Relaxed surfaces of ZrNi4P2 (P42/mnm)

Miller indices refer to the conventional cell with roughly a = 6.9 Å, c = 3.5 Å. A slab's termination, or an adsorbate's site, needn't be the most stable one. Unless it was free, the lattice is the bulk crystal's, which may come from another functional.

A (101) slab with P2Zr beyond the crystal's formula (Ni28P16Zr8), relaxed in r2SCAN:
52
Lattice="6.8947 0 0 0 7.7531 0 0 0 26.2279" pbc="T T F"
P 4.91 3.271 7.559
P 5.432 7.147 7.559
Ni 2.871 2.672 8.053
Ni 0.577 6.549 8.053
Zr 6.754 1.589 8.455
Zr 3.588 5.465 8.455
Ni 4.079 0.647 8.857
Ni 6.263 4.524 8.857
P 1.446 3.846 9.131
P 2.002 7.722 9.131
Ni 4.625 2.934 9.782
Ni 5.717 6.811 9.782
Ni 2.287 1.919 10.212
Ni 1.16 5.795 10.212
P 5.382 1.06 10.702
P 4.96 4.937 10.702
Ni 0.598 0.368 10.99
Ni 2.849 4.245 10.99
Zr 0.038 3.248 11.519
Zr 3.41 7.124 11.519
Ni 4.029 2.223 12.078
Ni 6.313 6.099 12.078
P 1.94 1.517 12.41
P 1.507 5.394 12.41
Ni 5.766 0.695 12.864
Ni 4.576 4.571 12.864
Ni 2.319 3.538 13.364
Ni 1.129 7.414 13.364
P 5.388 2.715 13.818
P 4.954 6.591 13.818
Ni 0.582 2.01 14.15
Ni 2.865 5.886 14.15
Zr 3.485 0.984 14.709
Zr 6.857 4.861 14.709
Ni 4.045 3.864 15.238
Ni 6.297 7.74 15.238
P 1.934 3.172 15.526
P 1.513 7.049 15.526
Ni 5.734 2.313 16.016
Ni 4.608 6.19 16.016
Ni 1.178 1.298 16.446
Ni 2.269 5.175 16.446
P 4.893 0.387 17.097
P 5.449 4.263 17.097
Ni 0.632 3.585 17.371
Ni 2.815 7.462 17.371
Zr 3.307 2.643 17.773
Zr 0.141 6.52 17.773
Ni 6.318 1.56 18.175
Ni 4.024 5.437 18.175
P 1.463 0.961 18.669
P 1.985 4.838 18.669

A (101) slab with Ni2P6Zr3 beyond the crystal's formula (Ni54P32Zr16), relaxed in r2SCAN:
102
Lattice="7.7531 0 0 0 13.7893 0 0 0 26.2279" pbc="T T F"
P 7.113 1.456 7.57
P 3.263 1.965 7.597
P 7.143 8.368 7.561
P 3.286 8.866 7.56
Ni 6.567 6.322 8.051
Ni 2.675 10.903 8.059
Ni 6.517 13.208 8.067
Zr 1.584 0.157 8.448
Zr 5.41 3.313 8.453
Zr 1.581 7.061 8.468
Zr 5.467 10.2 8.467
Ni 4.497 0.614 8.897
Ni 0.624 2.81 8.864
Ni 4.526 7.505 8.865
Ni 0.64 9.715 8.873
P 7.706 4.893 9.149
P 3.845 5.402 9.142
P 7.706 11.793 9.146
P 3.837 12.333 9.144
Ni 2.934 2.334 9.738
Ni 6.788 1.172 9.797
Ni 6.817 8.063 9.788
Ni 2.933 9.149 9.785
Ni 1.961 4.611 10.082
Ni 5.819 5.745 10.23
Ni 1.91 11.504 10.213
Ni 5.783 12.623 10.234
P 1.066 1.522 10.68
P 4.921 1.931 10.707
P 1.059 8.409 10.714
P 4.94 8.824 10.706
Ni 4.261 4.046 10.993
Ni 0.4 6.284 10.989
Ni 4.233 10.929 10.997
Ni 0.361 13.2 10.996
Zr 7.125 3.479 11.512
Zr 3.26 6.84 11.507
Zr 7.114 10.374 11.531
Zr 3.245 13.754 11.522
Ni 2.227 2.88 12.039
Ni 6.104 0.579 12.092
Ni 6.105 7.482 12.089
Ni 2.215 9.762 12.08
P 1.533 4.951 12.382
P 5.4 5.391 12.414
P 1.512 11.851 12.41
P 5.389 12.275 12.425
Ni 0.701 1.139 12.854
Ni 4.576 2.32 12.861
Ni 0.686 8.03 12.876
Ni 4.564 9.209 12.869
Ni 3.545 4.58 13.359
Ni 7.423 5.759 13.352
Ni 3.533 11.469 13.366
Ni 7.408 12.65 13.374
P 2.72 1.514 13.803
P 6.597 1.939 13.818
P 2.709 8.398 13.814
P 6.576 8.839 13.845
Ni 5.894 4.027 14.148
Ni 2.003 6.307 14.139
Ni 2.005 13.211 14.136
Ni 5.881 10.909 14.189
Zr 4.864 0.036 14.706
Zr 0.995 3.415 14.697
Zr 4.849 6.95 14.721
Zr 0.983 10.31 14.716
Ni 7.747 0.589 15.232
Ni 3.876 2.86 15.231
Ni 7.709 7.506 15.239
Ni 3.848 9.743 15.235
P 3.169 4.965 15.522
P 7.05 5.38 15.514
P 3.188 11.858 15.521
P 7.042 12.268 15.548
Ni 2.326 1.167 15.994
Ni 6.199 2.285 16.015
Ni 2.29 8.045 15.998
Ni 6.148 9.178 16.145
Ni 5.176 4.64 16.443
Ni 1.291 5.726 16.44
Ni 1.321 12.617 16.431
Ni 5.174 11.455 16.49
P 4.272 1.457 17.084
P 0.402 1.996 17.082
P 4.264 8.388 17.086
P 0.402 8.897 17.079
Ni 3.612 13.176 17.331
Ni 7.469 4.074 17.355
Ni 3.583 6.285 17.362
Ni 7.485 10.979 17.364
Zr 2.642 3.59 17.76
Zr 6.528 6.729 17.76
Zr 2.699 10.476 17.774
Zr 6.525 13.632 17.78
Ni 1.592 0.581 18.16
Ni 5.434 2.886 18.168
Ni 1.542 7.467 18.177
P 4.846 11.824 18.631
P 4.823 4.924 18.667
P 0.965 5.422 18.667
P 0.996 12.333 18.658

A (101) slab with Ni2P4Zr2 beyond the crystal's formula (Ni26P16Zr8), relaxed in r2SCAN:
50
Lattice="6.8947 0 0 0 7.7531 0 0 0 26.2279" pbc="T T F"
P 4.949 3.275 7.597
P 5.43 7.103 7.572
Ni 0.578 6.523 8.068
Zr 6.711 1.57 8.462
Zr 3.582 5.408 8.465
Ni 4.078 0.61 8.879
Ni 6.301 4.496 8.905
P 1.504 3.835 9.156
P 1.994 7.693 9.16
Ni 4.571 2.929 9.738
Ni 5.731 6.793 9.804
Ni 2.284 1.951 10.091
Ni 1.156 5.807 10.253
P 5.369 1.062 10.692
P 4.968 4.922 10.71
Ni 0.602 0.392 10.996
Ni 2.857 4.249 11.002
Zr 0.051 3.255 11.51
Zr 3.42 7.115 11.524
Ni 4.015 2.221 12.041
Ni 6.31 6.111 12.102
P 1.943 1.527 12.383
P 1.509 5.394 12.43
Ni 5.749 0.693 12.865
Ni 4.578 4.57 12.867
Ni 2.316 3.539 13.361
Ni 1.146 7.416 13.363
P 5.386 2.715 13.797
P 4.951 6.581 13.845
Ni 0.585 1.998 14.126
Ni 2.88 5.887 14.187
Zr 3.475 0.994 14.703
Zr 6.843 4.854 14.718
Ni 4.037 3.859 15.226
Ni 6.293 7.717 15.232
P 1.927 3.187 15.518
P 1.526 7.046 15.536
Ni 5.739 2.302 15.975
Ni 4.611 6.158 16.137
Ni 1.163 1.316 16.424
Ni 2.324 5.18 16.49
P 4.901 0.416 17.068
P 5.391 4.273 17.072
Ni 0.594 3.613 17.323
Ni 2.817 7.499 17.349
Zr 3.313 2.7 17.763
Zr 0.183 6.539 17.766
Ni 6.316 1.586 18.159
P 1.946 4.834 18.631
P 1.464 1.006 18.655

A (101) slab with Ni2P4Zr3 beyond the crystal's formula (Ni54P30Zr16), relaxed in r2SCAN:
100
Lattice="6.8947 0 0 0 15.5061 0 0 0 26.2279" pbc="T T F"
P 4.918 3.262 7.56
P 5.406 7.251 7.568
P 5.454 14.805 7.569
Ni 2.874 2.672 8.054
Ni 0.538 6.556 8.051
Ni 0.61 14.276 8.08
Zr 6.751 1.563 8.457
Zr 3.614 5.466 8.459
Zr 3.498 13.319 8.545
Zr 6.723 9.368 8.574
Ni 4.103 0.642 8.835
Ni 6.272 4.498 8.876
Ni 4.05 8.36 8.951
Ni 6.311 12.263 8.955
P 1.455 3.85 9.134
P 1.971 7.7 9.143
P 1.515 11.609 9.091
P 2.018 15.485 9.145
Ni 4.608 10.684 9.702
Ni 4.621 2.928 9.784
Ni 5.738 6.796 9.797
Ni 5.721 14.574 9.8
Ni 2.282 9.728 10.062
Ni 2.29 1.922 10.213
Ni 1.167 5.801 10.216
Ni 1.16 13.572 10.268
P 5.384 1.07 10.704
P 4.965 4.93 10.713
P 5.348 8.817 10.71
P 4.944 12.668 10.657
Ni 0.602 0.374 11.002
Ni 2.848 4.246 11.003
Ni 0.604 8.16 10.979
Ni 2.844 11.99 10.98
Zr 0.04 3.249 11.524
Zr 3.41 7.112 11.529
Zr 0.048 11.022 11.513
Zr 3.42 14.887 11.533
Ni 4.008 9.965 12.05
Ni 4.023 2.231 12.086
Ni 6.32 6.102 12.086
Ni 6.3 13.855 12.075
P 1.94 1.529 12.415
P 1.507 5.392 12.426
P 1.931 9.285 12.376
P 1.51 13.145 12.421
Ni 4.58 12.309 12.828
Ni 5.764 0.696 12.861
Ni 4.573 4.578 12.875
Ni 5.749 8.441 12.872
Ni 2.315 3.553 13.4
Ni 1.146 7.421 13.356
Ni 2.321 11.284 13.353
Ni 1.131 15.165 13.367
P 5.385 2.717 13.807
P 5.387 10.47 13.801
P 4.955 14.332 13.813
P 4.964 6.577 13.852
Ni 0.575 9.759 14.142
Ni 2.871 13.63 14.142
Ni 0.594 2.007 14.153
Ni 2.887 5.897 14.178
Zr 3.475 0.975 14.695
Zr 6.847 4.839 14.715
Zr 3.485 8.749 14.698
Zr 6.855 12.613 14.704
Ni 4.05 3.872 15.248
Ni 6.291 7.702 15.249
Ni 4.046 11.616 15.225
Ni 6.293 15.487 15.226
P 1.547 7.045 15.518
P 1.93 10.932 15.515
P 1.51 14.792 15.524
P 1.95 3.194 15.571
Ni 5.734 2.29 15.959
Ni 5.728 10.061 16.012
Ni 4.605 13.94 16.015
Ni 4.613 6.133 16.166
Ni 1.174 1.288 16.428
Ni 1.156 9.066 16.431
Ni 2.274 12.933 16.444
Ni 2.287 5.177 16.526
P 4.876 0.377 17.083
P 5.38 4.252 17.137
P 4.923 8.161 17.085
P 5.44 12.012 17.093
Ni 0.584 3.599 17.273
Ni 2.845 7.501 17.277
Ni 0.622 11.364 17.352
Ni 2.792 15.22 17.393
Zr 3.397 2.543 17.683
Zr 0.171 6.493 17.654
Zr 3.28 10.395 17.769
Zr 0.144 14.299 17.771
Ni 6.284 1.586 18.148
Ni 6.357 9.306 18.177
Ni 4.02 13.189 18.174
P 1.441 1.056 18.659
P 1.489 8.61 18.66
P 1.977 12.599 18.668

A (101) slab with Ni2P8Zr4 beyond the crystal's formula (Ni50P32Zr16), relaxed in r2SCAN:
98
Lattice="7.7531 0 0 0 13.7893 0 0 0 26.2279" pbc="T T F"
P 7.117 1.483 7.574
P 3.277 1.952 7.602
P 7.073 8.354 7.626
P 3.217 8.844 7.618
Ni 6.523 13.231 8.068
Zr 1.57 0.191 8.47
Zr 5.395 3.291 8.481
Zr 1.5 7.063 8.463
Zr 5.394 10.185 8.456
Ni 4.49 0.597 8.919
Ni 0.615 2.833 8.885
Ni 4.478 7.493 8.899
Ni 0.578 9.724 8.907
P 7.694 4.938 9.18
P 3.824 5.389 9.174
P 7.686 11.808 9.159
P 3.826 12.288 9.162
Ni 2.939 2.343 9.744
Ni 6.793 1.176 9.805
Ni 6.792 7.991 9.772
Ni 2.904 9.217 9.757
Ni 1.966 4.603 10.135
Ni 1.939 11.509 10.102
Ni 5.84 5.737 10.152
Ni 5.802 12.63 10.247
P 1.069 1.535 10.694
P 4.924 1.924 10.726
P 1.045 8.424 10.7
P 4.924 8.809 10.689
Ni 4.277 4.048 11.011
Ni 0.404 6.295 11.006
Ni 4.243 10.922 10.999
Ni 0.383 13.197 11
Zr 7.129 3.494 11.512
Zr 3.254 6.845 11.504
Zr 7.107 10.369 11.523
Zr 3.247 13.743 11.512
Ni 6.113 0.581 12.105
Ni 2.231 2.881 12.057
Ni 6.105 7.465 12.069
Ni 2.222 9.773 12.052
P 1.535 4.959 12.401
P 5.405 5.388 12.411
P 1.518 11.843 12.384
P 5.39 12.279 12.423
Ni 0.694 1.15 12.867
Ni 4.573 2.314 12.877
Ni 0.688 8.042 12.865
Ni 4.563 9.194 12.859
Ni 3.546 4.595 13.369
Ni 7.421 5.748 13.363
Ni 3.536 11.475 13.351
Ni 7.415 12.639 13.361
P 2.719 1.511 13.805
P 6.59 1.946 13.844
P 2.703 8.401 13.817
P 6.574 8.831 13.827
Ni 1.996 13.209 14.123
Ni 5.886 4.016 14.176
Ni 2.004 6.324 14.159
Ni 5.877 10.909 14.171
Zr 4.862 0.047 14.716
Zr 1.002 3.42 14.705
Zr 4.854 6.944 14.724
Zr 0.979 10.296 14.716
Ni 7.725 0.593 15.227
Ni 3.866 2.868 15.229
Ni 7.705 7.495 15.222
Ni 3.832 9.741 15.217
P 3.185 4.98 15.539
P 7.064 5.365 15.528
P 3.185 11.865 15.502
P 7.04 12.255 15.534
Ni 2.306 1.159 15.981
Ni 6.169 2.281 16.126
Ni 2.269 8.053 16.075
Ni 6.143 9.186 16.093
Ni 1.316 12.614 16.422
Ni 5.205 4.572 16.471
Ni 1.317 5.799 16.456
Ni 5.17 11.446 16.484
P 0.415 8.851 17.048
P 4.283 1.501 17.066
P 0.423 1.981 17.068
P 4.285 8.4 17.054
Ni 7.531 4.066 17.321
Ni 3.631 6.296 17.329
Ni 7.494 10.957 17.343
Ni 3.619 13.192 17.309
Zr 2.713 10.499 17.747
Zr 2.715 3.604 17.772
Zr 6.609 6.727 17.765
Zr 6.539 13.598 17.758
Ni 1.586 0.559 18.16
P 4.892 4.945 18.61
P 1.036 5.435 18.602
P 4.832 11.838 18.626
P 0.991 12.307 18.654

A (101) slab with P2Zr beyond the crystal's formula (Ni60P32Zr16), relaxed in r2SCAN:
108
Lattice="7.7531 0 0 0 13.7893 0 0 0 28.1449" pbc="T T F"
Ni 3.002 9.252 7.774
Ni 2.022 11.416 8.293
P 1.103 8.424 8.447
P 5.012 8.888 8.427
P 0.941 1.462 8.519
P 4.836 1.958 8.504
Ni 4.328 10.949 8.922
Ni 0.468 13.166 8.928
Ni 4.293 4.009 8.999
Ni 0.457 6.378 8.976
Zr 3.178 0.058 9.334
Zr 7.056 3.31 9.406
Zr 7.13 10.253 9.402
Zr 3.24 7.001 9.466
Ni 6.16 0.617 9.769
Ni 2.263 2.797 9.765
Ni 6.116 7.526 9.792
P 1.577 4.884 10.045
Ni 2.26 9.748 10.014
P 5.452 5.454 10.072
P 5.448 12.336 10.116
P 1.505 11.834 10.309
Ni 0.682 1.165 10.724
Ni 4.557 2.239 10.723
Ni 0.67 8.063 10.689
Ni 4.577 9.206 10.697
Ni 7.413 5.724 11.13
Ni 3.52 4.588 11.156
Ni 3.572 11.519 11.178
Ni 7.386 12.667 11.174
P 2.684 1.518 11.634
P 6.563 1.927 11.643
P 6.568 8.828 11.64
P 2.694 8.384 11.683
Ni 5.857 4.045 11.937
Ni 1.97 6.285 11.938
Ni 5.884 10.937 11.971
Ni 2.02 13.213 11.978
Zr 0.994 3.485 12.457
Zr 4.873 6.87 12.478
Zr 0.971 10.344 12.533
Zr 4.871 13.764 12.483
Ni 7.717 0.579 13.035
Ni 3.844 2.873 13.011
Ni 7.724 7.468 13.019
Ni 3.854 9.755 13.037
P 7.019 5.382 13.349
P 3.15 4.972 13.351
P 3.148 11.84 13.387
P 7.016 12.279 13.383
Ni 2.314 1.145 13.818
Ni 6.192 2.324 13.808
Ni 2.313 8.031 13.83
Ni 6.193 9.197 13.824
Ni 5.159 4.592 14.321
Ni 1.286 5.759 14.315
Ni 5.16 11.466 14.337
Ni 1.285 12.644 14.327
P 4.336 1.511 14.762
P 0.451 1.95 14.758
P 4.333 8.407 14.796
P 0.45 8.817 14.794
Ni 7.498 4.035 15.108
Ni 3.629 6.321 15.126
Ni 7.508 10.916 15.134
Ni 3.635 13.21 15.11
Zr 2.628 3.445 15.612
Zr 6.481 0.025 15.661
Zr 6.48 6.92 15.667
Zr 2.605 10.305 15.688
Ni 1.58 0.576 16.167
Ni 5.469 2.853 16.174
Ni 1.629 7.504 16.207
Ni 5.495 9.744 16.208
P 4.784 4.962 16.505
P 0.905 5.405 16.462
P 4.789 11.862 16.502
P 0.915 12.272 16.511
Ni 3.967 1.122 16.971
Ni 0.027 2.271 16.967
Ni 3.939 8.066 17.015
Ni 0.08 9.201 16.989
Ni 6.775 4.583 17.448
Ni 6.796 11.55 17.422
Ni 2.917 12.624 17.421
Ni 2.929 5.726 17.456
P 2.094 1.955 17.836
P 5.904 1.454 18.029
Ni 1.339 4.042 18.131
P 5.9 8.335 18.073
P 2.022 8.905 18.1
Ni 5.236 6.263 18.353
Ni 1.336 10.992 18.38
Ni 5.192 13.172 18.376
Zr 4.222 3.536 18.743
Zr 0.36 6.788 18.679
Zr 4.297 10.479 18.739
Zr 0.421 13.731 18.81
Ni 7.059 9.78 19.146
Ni 3.131 0.624 19.217
Ni 7.024 2.84 19.222
Ni 3.142 7.411 19.169
P 6.516 11.831 19.641
P 2.658 12.327 19.626
P 6.34 4.901 19.718
P 2.496 5.365 19.697
Ni 1.577 2.374 19.852
Ni 0.597 4.537 20.371

A (101) slab with P4Zr2 beyond the crystal's formula (Ni24P16Zr8), relaxed in r2SCAN:
48
Lattice="6.8947 0 0 0 7.7531 0 0 0 26.2279" pbc="T T F"
P 4.931 3.207 7.629
P 5.411 7.084 7.629
Zr 6.722 1.501 8.473
Zr 3.62 5.377 8.473
Ni 4.054 0.595 8.91
Ni 6.288 4.472 8.91
P 1.497 3.814 9.18
P 1.95 7.691 9.18
Ni 4.558 2.913 9.773
Ni 5.784 6.789 9.773
Ni 2.288 1.958 10.148
Ni 1.159 5.835 10.148
P 5.36 1.05 10.703
P 4.982 4.927 10.703
Ni 0.593 0.391 11.008
Ni 2.855 4.268 11.008
Zr 0.047 3.247 11.509
Zr 3.4 7.124 11.509
Ni 4.014 2.228 12.071
Ni 6.328 6.104 12.071
P 1.938 1.525 12.404
P 1.509 5.401 12.404
Ni 5.748 0.69 12.867
Ni 4.594 4.566 12.867
Ni 2.301 3.543 13.361
Ni 1.147 7.419 13.361
P 5.385 2.708 13.824
P 4.957 6.584 13.824
Ni 0.567 2.004 14.157
Ni 2.88 5.881 14.157
Zr 3.495 0.985 14.719
Zr 6.847 4.861 14.719
Ni 4.04 3.841 15.22
Ni 6.302 7.717 15.22
P 1.913 3.182 15.525
P 1.534 7.059 15.525
Ni 5.735 2.274 16.08
Ni 4.607 6.151 16.08
Ni 1.111 1.32 16.455
Ni 2.337 5.196 16.455
P 4.945 0.418 17.048
P 5.397 4.295 17.048
Ni 0.607 3.637 17.318
Ni 2.84 7.513 17.318
Zr 3.275 2.732 17.755
Zr 0.172 6.608 17.755
P 1.483 1.025 18.599
P 1.964 4.901 18.599

A (101) slab with P2Zr2 beyond the crystal's formula (Ni56P30Zr16), relaxed in r2SCAN:
102
Lattice="6.8947 0 0 0 15.5061 0 0 0 26.2279" pbc="T T F"
P 5.373 7.278 7.545
P 4.918 3.266 7.563
P 5.462 14.773 7.584
Ni 2.876 2.675 8.049
Ni 0.502 6.571 8.041
Ni 2.98 10.661 8.095
Ni 0.635 14.31 8.059
Zr 6.76 1.568 8.458
Zr 3.599 5.477 8.453
Zr 3.516 13.259 8.519
Zr 6.734 9.349 8.559
Ni 4.118 0.646 8.823
Ni 6.264 4.507 8.874
Ni 4.022 8.45 8.882
Ni 6.272 12.34 8.902
P 1.448 3.843 9.13
P 1.963 7.693 9.133
P 1.401 11.595 9.119
P 2.038 15.495 9.143
Ni 4.674 10.702 9.707
Ni 4.616 2.93 9.785
Ni 5.689 6.823 9.772
Ni 5.728 14.584 9.809
Ni 2.292 1.925 10.213
Ni 1.157 5.796 10.194
Ni 2.28 9.671 10.194
Ni 1.183 13.563 10.24
P 5.39 1.075 10.703
P 4.96 4.938 10.7
P 5.347 8.821 10.707
P 4.96 12.679 10.684
Ni 0.611 0.37 10.999
Ni 2.848 4.251 10.993
Ni 0.581 8.129 10.987
Ni 2.851 11.98 10.98
Zr 0.036 3.251 11.519
Zr 3.402 7.118 11.523
Zr 0.042 11.01 11.532
Zr 3.426 14.886 11.527
Ni 4.025 2.226 12.088
Ni 6.31 6.104 12.068
Ni 4.018 9.973 12.061
Ni 6.315 13.85 12.078
P 1.938 1.526 12.412
P 1.504 5.395 12.408
P 1.928 9.275 12.405
P 1.516 13.145 12.415
Ni 4.582 12.314 12.849
Ni 5.764 0.693 12.861
Ni 4.572 4.577 12.866
Ni 5.756 8.452 12.872
Ni 2.312 3.548 13.379
Ni 1.139 7.41 13.356
Ni 2.323 11.285 13.362
Ni 1.131 15.169 13.367
P 5.378 2.717 13.813
P 4.966 6.587 13.823
P 5.391 10.467 13.82
P 4.956 14.336 13.816
Ni 0.579 2.012 14.15
Ni 2.87 13.636 14.14
Ni 2.877 5.889 14.167
Ni 0.584 9.758 14.16
Zr 3.469 0.976 14.701
Zr 6.853 4.852 14.696
Zr 3.493 8.744 14.705
Zr 6.859 12.611 14.709
Ni 4.044 3.881 15.248
Ni 6.314 7.732 15.241
Ni 4.047 11.611 15.234
Ni 6.284 15.492 15.229
P 1.935 3.183 15.544
P 1.547 7.041 15.521
P 1.934 10.924 15.528
P 1.505 14.786 15.525
Ni 5.712 2.299 15.988
Ni 4.615 6.191 16.034
Ni 5.737 10.066 16.034
Ni 4.602 13.936 16.015
Ni 1.166 1.278 16.419
Ni 2.278 12.932 16.443
Ni 2.22 5.16 16.521
Ni 1.206 9.039 16.456
P 4.857 0.367 17.085
P 5.494 4.267 17.109
P 4.931 8.168 17.095
P 5.447 12.019 17.098
Ni 0.623 3.522 17.326
Ni 2.873 7.412 17.346
Ni 0.631 11.355 17.354
Ni 2.776 15.216 17.405
Zr 3.379 2.603 17.709
Zr 0.161 6.513 17.669
Zr 3.296 10.385 17.775
Zr 0.135 14.294 17.769
Ni 3.915 5.201 18.133
Ni 6.26 1.552 18.168
Ni 6.393 9.291 18.187
Ni 4.019 13.187 18.179
P 1.433 1.089 18.644
P 1.522 8.584 18.683
P 1.976 12.596 18.665

A (101) slab with Ni2P2Zr2 beyond the crystal's formula (Ni26P14Zr8), relaxed in r2SCAN:
48
Lattice="6.8947 0 0 0 7.7531 0 0 0 26.2279" pbc="T T F"
P 4.911 3.29 7.575
Ni 2.871 2.644 8.076
Zr 6.822 1.692 8.551
Zr 3.621 5.464 8.575
Ni 6.269 4.472 8.938
Ni 4.014 0.598 8.974
P 1.914 7.734 9.092
P 1.463 3.83 9.16
Ni 5.742 6.807 9.7
Ni 4.594 2.926 9.813
Ni 1.159 5.852 10.066
Ni 2.285 1.949 10.274
P 5.393 1.033 10.668
P 4.996 4.95 10.71
Ni 0.606 0.363 10.996
Ni 2.841 4.292 10.992
Zr 0.025 3.244 11.547
Zr 3.397 7.146 11.52
Ni 4.034 2.232 12.084
Ni 6.336 6.102 12.054
P 1.939 1.515 12.438
P 1.513 5.418 12.382
Ni 5.764 0.688 12.839
Ni 4.595 4.568 12.866
Ni 2.3 3.541 13.362
Ni 1.131 7.421 13.389
P 5.382 2.69 13.846
P 4.956 6.594 13.79
Ni 2.86 5.877 14.144
Ni 0.559 2.006 14.174
Zr 3.498 0.963 14.708
Zr 6.869 4.865 14.681
Ni 4.054 3.816 15.236
Ni 6.289 7.745 15.232
P 1.899 3.159 15.518
P 1.502 7.075 15.56
Ni 4.61 6.16 15.954
Ni 5.735 2.257 16.162
Ni 2.301 5.183 16.415
Ni 1.152 1.301 16.528
P 4.981 0.374 17.136
P 5.432 4.279 17.068
Ni 0.625 3.637 17.29
Ni 2.881 7.511 17.253
Zr 3.274 2.644 17.653
Zr 0.073 6.416 17.677
Ni 4.024 5.464 18.152
P 1.984 4.819 18.653

A (101) slab with Ni2P2Zr2 beyond the crystal's formula (Ni58P30Zr16), relaxed in r2SCAN:
104
Lattice="10.3753 0 0 1.2119 10.3043 0 0 0 28.1449" pbc="T T F"
Ni 0.642 3.714 7.78
Ni 8.865 4.769 8.3
P 10.136 1.819 8.45
P 2.421 4.766 8.412
P 5.642 7 8.513
Ni 10.928 5.88 8.924
Ni 6.523 5.029 8.95
Ni 1.887 10.184 8.987
Zr 3.137 7.175 9.407
Zr 2.306 2.221 9.47
Zr 7.682 2.187 9.485
Zr 8.147 7.332 9.468
Ni 4.176 4.486 9.777
Ni 5.586 8.747 9.881
Ni 9.971 9.655 9.928
Ni 10.147 3.63 10.007
P 5.079 2.459 10.072
P 10.879 7.702 10.059
P 3.7 9.844 10.097
P 8.198 4.707 10.309
Ni 7.671 9.9 10.645
Ni 10.114 1.325 10.702
Ni 1.9 4.742 10.685
Ni 5.524 6.447 10.729
Ni 4.196 0.648 11.042
Ni 6.25 4.08 11.2
Ni 9.975 5.842 11.166
Ni 1.765 9.204 11.168
P 8.169 0.664 11.601
P 3.626 5.784 11.649
P 6.786 8.102 11.637
P 1.017 2.907 11.682
Ni 1.91 0.865 11.943
Ni 6.269 1.774 11.954
Ni 7.685 6.077 11.985
Ni 1.711 6.924 11.953
Zr 3.675 3.207 12.467
Zr 8.802 3.235 12.531
Zr 4.231 8.389 12.488
Zr 9.456 8.384 12.497
Ni 9.963 0.409 13
Ni 0.979 4.709 13.018
Ni 6.746 9.864 13.001
Ni 5.388 5.574 13.053
P 3.639 0.644 13.342
P 6.241 3.538 13.385
P 9.446 5.818 13.375
P 1.671 8.682 13.376
Ni 7.665 0.685 13.789
Ni 0.96 2.384 13.82
Ni 3.093 5.845 13.822
Ni 6.765 7.563 13.83
Ni 5.39 1.699 14.323
Ni 7.523 5.16 14.325
Ni 2.93 10.285 14.315
Ni 0.818 6.859 14.356
P 9.412 1.725 14.77
P 2.243 4.006 14.76
P 4.845 6.899 14.803
P 8.024 9.166 14.769
Ni 3.095 1.97 15.092
Ni 7.504 2.835 15.127
Ni 8.895 7.134 15.145
Ni 2.949 7.984 15.144
Zr 10.057 4.308 15.614
Zr 10.614 9.464 15.648
Zr 4.808 4.337 15.678
Zr 5.464 9.459 15.657
Ni 6.772 0.62 16.192
Ni 0.798 1.467 16.16
Ni 2.214 5.77 16.191
Ni 6.573 6.679 16.202
P 4.857 1.76 16.496
P 7.466 4.637 16.462
P 10.689 6.88 16.544
P 2.909 9.746 16.508
Ni 2.233 3.464 16.945
Ni 8.883 1.702 16.979
Ni 7.93 8.644 16.977
Ni 4.287 6.896 17.103
Ni 2.959 1.097 17.416
Ni 8.745 6.219 17.443
Ni 6.583 2.802 17.459
Ni 2.025 7.948 17.5
P 10.66 2.837 17.836
P 5.995 8.004 18.048
Ni 8.712 3.914 18.138
P 3.404 5.085 18.073
P 9.191 10.146 18.086
Ni 10.1 8.194 18.217
Ni 4.109 9.101 18.264
Ni 4.307 3.058 18.368
Zr 0.336 0.212 18.677
Zr 5.347 0.369 18.738
Zr 6.177 5.323 18.675
Zr 0.801 5.357 18.66
Ni 7.931 1.664 19.221
Ni 1.96 2.515 19.195
Ni 7.808 7.664 19.158
P 2.841 0.544 19.631
P 6.063 2.778 19.733
P 8.723 5.725 19.695
Ni 9.993 2.775 19.844
Ni 7.841 3.83 20.365
